Relaxed point defects in Sr7Nb6O21 (R-3)

Each is one defect in a periodic cell, named by the atoms that it adds and removes. Nearby atoms may have rearranged, and its site needn't be the most stable one. Unless it was free, the lattice is the bulk crystal's, which may come from another functional.

One interstitial Be atom (BeNb18O63Sr21), relaxed in r2SCAN with the lattice free:
103
Lattice="-8.5306 -4.9088 0.0041 0.014 -9.8417 0.0035 0.0001 -3.2863 16.2052" pbc="T T T"
Sr -5.686 -9.839 0.004
Sr -8.512 -4.909 0.007
Sr -2.836 -4.917 0.016
O -4.194 -12.233 0.115
O -7.049 -7.315 0.086
O -1.358 -7.331 0.1
Nb -8.522 -8.172 1.146
Nb -5.664 -13.098 1.154
Nb -2.829 -8.19 1.169
O -7.095 -14.077 2.22
O -4.275 -9.16 2.203
O -1.435 -4.228 2.205
O -5.871 -11.457 2.32
O -7.079 -8.915 2.346
O -2.998 -6.555 2.34
O -4.227 -4.006 2.349
O -0.163 -1.624 2.318
Sr -2.814 -11.477 2.38
O -1.385 -8.955 2.353
Sr 0.003 -6.551 2.449
Sr -5.678 -6.536 2.45
Nb -8.506 -14.747 3.519
Nb -5.713 -9.807 3.487
Nb -2.835 -4.91 3.514
O -8.264 -13.075 4.525
O -4.318 -10.887 4.495
O -5.39 -8.16 4.527
O -7.157 -5.919 4.546
O -1.456 -5.909 4.538
O -2.552 -3.232 4.533
O -1.484 -10.487 4.623
O -7.196 -10.443 4.619
O -4.342 -5.541 4.602
Sr -5.693 -13.145 4.875
Sr -8.519 -8.167 4.94
Sr -2.801 -8.145 4.867
Nb -2.923 -11.425 5.819
Nb -8.507 -11.447 6.002
Nb -5.639 -6.566 6.003
O -4.046 -12.553 6.81
O -6.939 -12.045 6.828
O -3.217 -9.855 6.79
O -6.896 -7.69 6.813
O -1.23 -7.675 6.79
O -4.066 -7.087 6.847
O -5.983 -4.93 6.829
O -1.292 -11.953 6.948
O -0.307 -4.923 6.863
Sr -8.436 -14.701 7.325
Sr -5.653 -9.886 7.387
Sr -2.819 -4.909 7.394
Be -1.924 -11.754 8.306
Sr -5.719 -13.111 8.804
Sr -2.816 -8.222 8.767
Sr -8.241 -8.319 8.902
O -2.353 -12.94 9.22
O -1.667 -10.504 9.185
O -7.225 -15.855 9.373
O -8.259 -13.169 9.381
O -7.22 -10.489 9.355
O -5.387 -8.192 9.388
O -1.57 -6.043 9.387
O -4.405 -5.391 9.378
O -4.454 -11.005 9.457
Nb 0.007 -6.612 10.215
Nb -5.644 -6.515 10.207
Nb -2.959 -11.443 10.473
Sr -8.508 -14.788 11.289
Sr -2.775 -4.93 11.291
Sr -5.752 -9.794 11.354
O -5.883 -14.802 11.65
O -6.969 -12.106 11.625
O -2.987 -9.827 11.57
O -4.131 -7.148 11.623
O -0.142 -4.917 11.578
O -4.064 -12.529 11.709
O -1.325 -12.087 11.652
O -6.977 -7.523 11.665
O -1.23 -7.527 11.717
Nb -5.72 -13.152 12.726
Nb -2.836 -8.16 12.722
Nb -0.008 -3.283 12.69
O -7.211 -13.852 13.841
Sr -8.509 -11.464 13.77
O -4.347 -8.958 13.795
Sr -5.695 -6.572 13.755
O -1.509 -4.044 13.808
O -5.617 -11.532 13.947
Sr -2.825 -11.493 13.875
O -7.217 -9.113 13.938
O -8.47 -16.454 13.96
O -4.397 -14.046 13.977
O -1.557 -9.131 13.964
O -2.795 -6.609 13.969
Nb -5.667 -9.834 15.042
Nb -2.842 -4.911 15.048
Nb 0.004 -9.844 15.059
O -7.043 -15.551 16.155
O -8.462 -13.072 16.172
O -2.76 -13.071 16.156
O -4.193 -10.623 16.15
O -5.607 -8.149 16.155
O -1.365 -5.705 16.157
